Relaxed structures: Pnma Sb2Se3(100) on P-4m2 InGaP2(100) [zincblende (110)]

1 cell of Sb2Se3(100) on 2 of InGaP2(100), with [010] along [010]; the film is strained by −0.2% and −1.9% in the plane and +1.4% along its normal. The learned potential PET-MAD placed the film on the substrate, for up to three pairs of terminations. DFT then relaxed up to 6 Å on each side of the interface, with the rest of the substrate held and the rest of the film rigid, and the same atoms of each slab alone.

The strained slab of Pnma Sb2Se3(100) alone (16 Sb and 24 Se atoms), relaxed in r2SCAN+rVV10:
40
Lattice="3.9847 0 0 0 11.4185 0 0 0 38.4" pbc="T T F"
Se 0.003 0.954 7.451
Sb 1.994 2.628 8.33
Se 1.995 9.348 8.293
Se 0.003 4.677 9.508
Sb 0.003 10.576 9.563
Sb 1.994 6.842 10.463
Se 1.995 1.651 10.708
Se 0.002 8.304 11.579
Sb 3.983 3.548 11.839
Se 1.994 5.378 12.663
Se 0.006 11.07 13.59
Sb 2 9.297 14.389
Se 1.999 2.56 14.592
Se 0.01 7.369 15.52
Sb 0.007 1.2 15.783
Sb 2.003 5.093 16.494
Se 2 10.375 16.76
Se 0.013 3.76 17.704
Sb 0.011 8.432 17.903
Se 2.002 6.658 18.689
Se 0.01 0.95 19.665
Sb 2.001 2.72 20.469
Se 2.002 9.454 20.661
Se 0.005 4.651 21.604
Sb 0.008 10.81 21.852
Sb 1.997 6.922 22.583
Se 2.001 1.645 22.845
Se 0.003 8.263 23.782
Sb 0.005 3.582 23.978
Se 1.999 5.358 24.773
Se 0.006 11.07 25.745
Sb 1.994 9.257 26.578
Se 1.996 2.602 26.813
Se 0.014 7.36 27.705
Sb 0.003 1.138 27.939
Sb 2.001 4.87 28.856
Se 2.002 10.407 28.899
Se 0.007 3.632 30.115
Sb 0.007 8.346 30.085
Se 2.001 6.67 30.973

The interface (12 Ga, 12 In, 24 P, 16 Sb and 24 Se atoms), relaxed in r2SCAN+rVV10:
88
Lattice="3.9847 0 0 0 11.4185 0 0 0 61.44" pbc="T T F"
P 1.987 3.951 6.711
P 1.987 9.66 6.711
In 3.978 5.305 7.278
In 3.978 11.014 7.278
Ga 1.994 2.845 8.821
Ga 1.994 8.554 8.821
P 0.001 1.534 8.851
P 0.001 7.243 8.851
P 1.992 4.134 10.85
In 0.001 5.697 10.883
P 1.992 9.843 10.85
In 0.001 11.406 10.883
P 0 1.548 12.851
Ga 1.992 2.855 12.851
P 0 7.257 12.851
Ga 1.992 8.564 12.851
In 0 0 14.844
P 1.992 4.161 14.844
In 0 5.709 14.844
P 1.992 9.87 14.844
P 0 1.548 16.836
Ga 1.992 2.855 16.836
P 0 7.257 16.836
Ga 1.992 8.564 16.836
In 0 0 18.828
P 1.992 4.161 18.828
In 0 5.709 18.828
P 1.992 9.87 18.828
P 0 1.548 20.821
Ga 1.992 2.855 20.821
P 0 7.257 20.821
Ga 1.992 8.564 20.821
In 0 0 22.813
P 1.992 4.161 22.813
In 0 5.709 22.813
P 1.992 9.87 22.813
P 3.984 1.534 24.828
Ga 1.991 2.841 24.762
Ga 1.991 8.553 24.79
P 3.983 7.236 24.854
P 1.99 4.187 26.736
P 1.991 9.889 26.751
In 3.983 0.01 26.878
In 3.982 5.724 26.921
Ga 1.989 2.475 28.309
Ga 1.991 8.454 28.613
P 3.982 1.443 29.005
P 3.983 7.206 28.986
Se 1.989 9.903 30.772
Sb 3.981 8.294 31.723
Se 3.98 1.573 32.304
Se 1.988 6.326 33.138
Sb 1.987 0.783 33.87
Sb 3.98 4.437 34.162
Se 3.979 9.43 34.222
Sb 1.983 7.756 35.372
Se 1.988 2.94 35.465
Se 3.98 5.864 36.311
Se 1.992 11.404 37.341
Sb 0.001 1.759 38.139
Se 0 8.495 38.343
Se 1.996 3.686 39.271
Sb 1.994 9.855 39.534
Sb 0.005 5.962 40.245
Se 0.002 0.681 40.511
Se 1.999 7.296 41.455
Sb 1.998 2.624 41.654
Se 0.004 4.397 42.439
Se 1.996 10.106 43.416
Sb 0.003 8.336 44.22
Se 0.003 1.601 44.412
Se 1.992 6.404 45.354
Sb 1.994 0.245 45.603
Sb 3.983 4.134 46.334
Se 0.003 9.411 46.596
Se 1.989 2.792 47.533
Sb 1.991 7.474 47.729
Se 0.001 5.697 48.523
Se 1.992 11.404 49.496
Sb 3.98 1.798 50.329
Se 3.982 8.454 50.564
Se 2 3.695 51.455
Sb 1.99 9.917 51.69
Se 0.003 0.649 52.65
Sb 0.002 6.185 52.607
Sb 1.994 2.71 53.835
Se 1.994 7.423 53.866
Se 0.002 4.385 54.724
